Relaxed point defects in Fe2NiGa (F-43m)

Each is one defect in a periodic cell, named by the atoms that it adds and removes. Nearby atoms may have rearranged, and its site needn't be the most stable one. Unless it was free, the lattice is the bulk crystal's, which may come from another functional.

One Fe vacancy (Fe31Ga16Ni16, net moment 84.4 μB), relaxed in r2SCAN:
63
Lattice="-5.7214 5.7214 -5.7214 5.7214 5.7214 -5.7214 5.7214 -5.7214 -5.7214" pbc="T T T"
Ga 4.286 4.286 -12.866
Fe 2.841 2.841 -11.443
Ni 5.721 2.861 -11.443
Ni 2.861 5.721 -11.443
Fe 1.403 1.403 -10.04
Ga 4.298 1.436 -10.007
Fe 7.153 1.434 -10.009
Ga 1.436 4.298 -10.007
Fe 4.287 4.287 -10.012
Fe 1.434 7.153 -10.009
Ni 0 0 -8.553
Fe 2.841 0 -8.601
Ni 5.721 0 -8.582
Fe 8.601 0 -8.601
Fe 0 2.841 -8.601
Ni 2.859 2.859 -8.584
Fe 5.721 2.88 -8.563
Ni 0 5.721 -8.582
Fe 2.88 5.721 -8.563
Fe 0 8.601 -8.601
Fe 1.434 -1.434 -7.153
Ga 4.286 -1.423 -7.157
Fe 7.155 -1.431 -7.155
Fe -1.434 1.434 -7.153
Fe 4.287 1.431 -7.155
Ga 7.157 1.423 -7.157
Ga -1.423 4.286 -7.157
Fe 1.431 4.287 -7.155
Fe -1.431 7.155 -7.155
Ga 1.423 7.157 -7.157
Ga 1.436 1.436 -7.145
Ga 4.35 4.35 -7.093
Fe 2.88 -2.88 -5.721
Ni 5.721 -2.832 -5.721
Fe 0 0 -5.721
Ni 2.861 0 -5.721
Fe 5.721 0 -5.721
Ni 5.721 2.832 -5.721
Fe -2.88 2.88 -5.721
Ni 0 2.861 -5.721
Fe 2.88 2.88 -5.722
Ni -2.832 5.721 -5.721
Fe 0 5.721 -5.721
Ni 2.832 5.721 -5.721
Ga 4.35 -4.35 -4.35
Ga 1.436 -1.436 -4.298
Fe 4.287 -1.431 -4.287
Ga -1.436 1.436 -4.298
Fe 1.434 1.434 -4.29
Ga 4.286 1.423 -4.286
Ga -4.35 4.35 -4.35
Fe -1.431 4.287 -4.287
Ga 1.423 4.286 -4.286
Fe 4.319 4.319 -4.319
Ni 2.859 -2.859 -2.859
Ni 0 0 -2.89
Ni -2.859 2.859 -2.859
Ni 2.862 2.862 -2.862
Fe 2.841 0 -2.841
Fe 0 2.841 -2.841
Fe 1.403 -1.403 -1.403
Fe -1.403 1.403 -1.403
Ga 1.372 1.372 -1.372

One Ni vacancy (Fe32Ga16Ni15, net moment 84.6 μB), relaxed in r2SCAN:
63
Lattice="-5.7214 5.7214 -5.7214 5.7214 5.7214 -5.7214 5.7214 -5.7214 -5.7214" pbc="T T T"
Fe 4.298 4.298 -15.73
Ga 7.149 1.436 -12.871
Ga 4.294 4.294 -12.878
Fe 7.145 4.287 -12.867
Ga 1.436 7.149 -12.871
Fe 4.287 7.145 -12.867
Fe 2.861 2.861 -11.474
Ni 2.869 0.013 -11.43
Fe 5.72 0.002 -11.441
Ni 0.013 2.869 -11.43
Ni 5.709 2.852 -11.43
Fe 0.002 5.72 -11.441
Ni 2.852 5.709 -11.43
Ga 7.149 -1.428 -10.007
Fe 7.156 1.424 -10.019
Ga 10.007 1.428 -10.015
Fe 1.456 1.456 -9.987
Ga 4.232 1.49 -9.953
Ga 1.49 4.232 -9.953
Fe 4.265 4.265 -9.987
Ga -1.428 7.149 -10.007
Fe 1.424 7.156 -10.019
Ga 1.428 10.007 -10.015
Ni 0.013 0.013 -8.574
Fe 2.861 -0.031 -8.582
Ni 5.709 0.013 -8.591
Fe 8.582 0 -8.582
Fe -0.031 2.861 -8.582
Fe 5.752 2.861 -8.582
Ni 0.013 5.709 -8.591
Ni 5.709 5.709 -8.574
Fe 2.861 5.752 -8.582
Fe 0 8.582 -8.582
Fe 7.145 -1.424 -7.156
Ga 1.49 1.49 -7.211
Fe 4.265 1.456 -7.178
Ga 4.232 4.232 -7.211
Fe 1.456 4.265 -7.178
Fe -1.424 7.145 -7.156
Fe 4.298 -4.287 -7.145
Ga 4.294 -1.436 -7.149
Fe -4.287 4.298 -7.145
Ga -1.436 4.294 -7.149
Fe 2.861 -2.861 -5.721
Fe 0.002 0.002 -5.723
Ni 2.852 0.013 -5.734
Fe -2.861 2.861 -5.721
Ni 0.013 2.852 -5.734
Fe 2.861 2.861 -5.691
Ni 5.709 2.869 -5.734
Ni 2.869 5.709 -5.734
Fe 5.72 5.72 -5.723
Ga 1.436 -1.428 -4.294
Fe 4.287 -1.424 -4.298
Ga -1.428 1.436 -4.294
Fe 1.424 1.424 -4.287
Fe -1.424 4.287 -4.298
Ni 2.861 -2.861 -2.861
Fe 2.861 0 -2.861
Ni -2.861 2.861 -2.861
Fe 0 2.861 -2.861
Ni 2.861 2.861 -2.861
Ga 1.428 1.428 -1.436

One Ga vacancy (Fe32Ga15Ni16, net moment 87.7 μB), relaxed in r2SCAN:
63
Lattice="-5.7214 5.7214 -5.7214 5.7214 5.7214 -5.7214 5.7214 -5.7214 -5.7214" pbc="T T T"
Ni 2.861 2.861 -14.273
Ni 5.718 5.718 -14.308
Ga 1.429 1.429 -12.863
Ga 4.297 4.297 -12.863
Fe 7.147 4.289 -12.876
Fe 4.289 7.147 -12.876
Ni 2.854 -0.001 -11.44
Ni 8.587 0.012 -11.447
Ni -0.001 2.854 -11.44
Fe 2.861 2.861 -11.435
Ni 5.721 2.858 -11.436
Fe 8.583 2.853 -11.443
Ni 2.858 5.721 -11.436
Ni 0.012 8.587 -11.447
Fe 2.853 8.583 -11.443
Ga 1.435 -1.425 -10.005
Fe 4.289 -1.428 -10.007
Ga -1.425 1.435 -10.005
Fe 1.427 1.427 -10.008
Ga 4.297 1.423 -10.017
Fe 7.149 1.426 -10.009
Fe -1.428 4.289 -10.007
Ga 1.423 4.296 -10.017
Fe 4.296 4.296 -10.007
Ga 7.151 4.281 -10.011
Fe 1.426 7.148 -10.009
Ga 4.281 7.151 -10.011
Fe 2.858 0.02 -8.562
Ni 5.718 0.005 -8.578
Fe 8.579 -0.02 -8.601
Fe 0.02 2.858 -8.562
Ni 2.865 2.865 -8.594
Ni 8.576 2.858 -8.581
Ni 0.005 5.718 -8.578
Fe -0.02 8.579 -8.601
Ni 2.858 8.575 -8.581
Fe 5.676 2.896 -8.536
Fe 2.896 5.676 -8.536
Ga 4.297 -1.441 -7.157
Ga 7.157 1.423 -7.157
Ga -1.441 4.297 -7.157
Ga 1.423 7.157 -7.157
Fe 7.147 -1.428 -7.149
Ga 1.484 1.484 -7.091
Fe 4.257 1.46 -7.117
Fe 1.461 4.257 -7.117
Fe 4.259 4.259 -7.119
Fe -1.428 7.147 -7.149
Fe 5.676 5.676 -5.756
Fe 0.018 0.018 -5.718
Ni 2.861 -0.031 -5.722
Fe 5.701 0.02 -5.718
Ni -0.031 2.861 -5.722
Fe 0.02 5.701 -5.718
Fe 1.46 1.46 -4.321
Ga 4.231 1.484 -4.344
Ga 1.484 4.231 -4.344
Fe 4.257 4.257 -4.321
Ni 0.008 0.008 -2.869
Fe 2.858 0.018 -2.879
Fe 0.018 2.858 -2.879
Fe 1.425 -1.426 -1.435
Fe -1.426 1.425 -1.435
